Relaxed surfaces of BiTeAc2 (I41/amd)

Miller indices refer to the conventional cell with roughly a = 6.8 Å, c = 13.6 Å. A slab's termination, or an adsorbate's site, needn't be the most stable one. Unless it was free, the lattice is the bulk crystal's, which may come from another functional.

A (001) slab with H added as an adsorbate (8 Ac, 4 Bi, 1 H and 4 Te atoms), relaxed in RPBE with the first 12 atoms held:
17
Lattice="6.8622 0 0 0 6.8622 0 0 0 26.1357" pbc="T T F"
Bi 3.431 3.431 6.432
Te 0 0 6.573
Ac 3.431 0 6.865
Ac 0 3.431 6.922
Ac 3.431 3.431 10.016
Ac 0 0 10.071
Bi 3.431 0 10.159
Te 0 3.431 10.202
Te 3.431 3.431 13.434
Bi 0 0 13.476
Ac 3.431 0 13.564
Ac 0 3.431 13.62
Te 3.211 0.276 16.866
Ac 3.712 3.721 16.885
Ac 6.613 6.622 16.913
Bi 0.287 3.193 16.991
H 5.118 5.175 18.141

A (001) slab with H added as an adsorbate (8 Ac, 4 Bi, 1 H and 4 Te atoms), relaxed in RPBE with the first 12 atoms held:
17
Lattice="6.8622 0 0 0 6.8622 0 0 0 26.1357" pbc="T T F"
Bi 3.431 3.431 6.432
Te 0 0 6.573
Ac 3.431 0 6.865
Ac 0 3.431 6.922
Ac 3.431 3.431 10.016
Ac 0 0 10.071
Bi 3.431 0 10.159
Te 0 3.431 10.202
Te 3.431 3.431 13.434
Bi 0 0 13.476
Ac 3.431 0 13.564
Ac 0 3.431 13.62
Ac 0.001 6.861 16.815
Te 3.43 0.005 17.007
Bi 0 3.429 17.075
Ac 3.431 3.424 17.345
H 3.431 3.439 19.53

A (001) slab (8 Ac, 4 Bi and 4 Te atoms), relaxed in RPBE with the first 12 atoms held:
16
Lattice="6.8622 0 0 0 6.8622 0 0 0 26.1357" pbc="T T F"
Bi 3.431 3.431 6.432
Te 0 0 6.573
Ac 3.431 0 6.865
Ac 0 3.431 6.922
Ac 3.431 3.431 10.016
Ac 0 0 10.071
Bi 3.431 0 10.159
Te 0 3.431 10.202
Te 3.431 3.431 13.434
Bi 0 0 13.476
Ac 3.431 0 13.564
Ac 0 3.431 13.62
Ac 3.44 3.431 16.713
Ac 0.014 0.006 16.771
Te 3.445 0.002 17.068
Bi 0.01 3.436 17.215

A (001) slab with CO added as an adsorbate (8 Ac, 4 Bi, 1 C, 1 O and 4 Te atoms), relaxed in RPBE with the first 12 atoms held:
18
Lattice="6.8622 0 0 0 6.8622 0 0 0 26.1357" pbc="T T F"
Bi 3.431 3.431 6.432
Te 0 0 6.573
Ac 3.431 0 6.865
Ac 0 3.431 6.922
Ac 3.431 3.431 10.016
Ac 0 0 10.071
Bi 3.431 0 10.159
Te 0 3.431 10.202
Te 3.431 3.431 13.434
Bi 0 0 13.476
Ac 3.431 0 13.564
Ac 0 3.431 13.62
Ac 0 0 16.786
Ac 3.431 3.432 16.796
Te 3.431 0.001 17.043
Bi 0 3.431 17.197
C 3.431 3.44 19.619
O 3.431 3.448 20.769
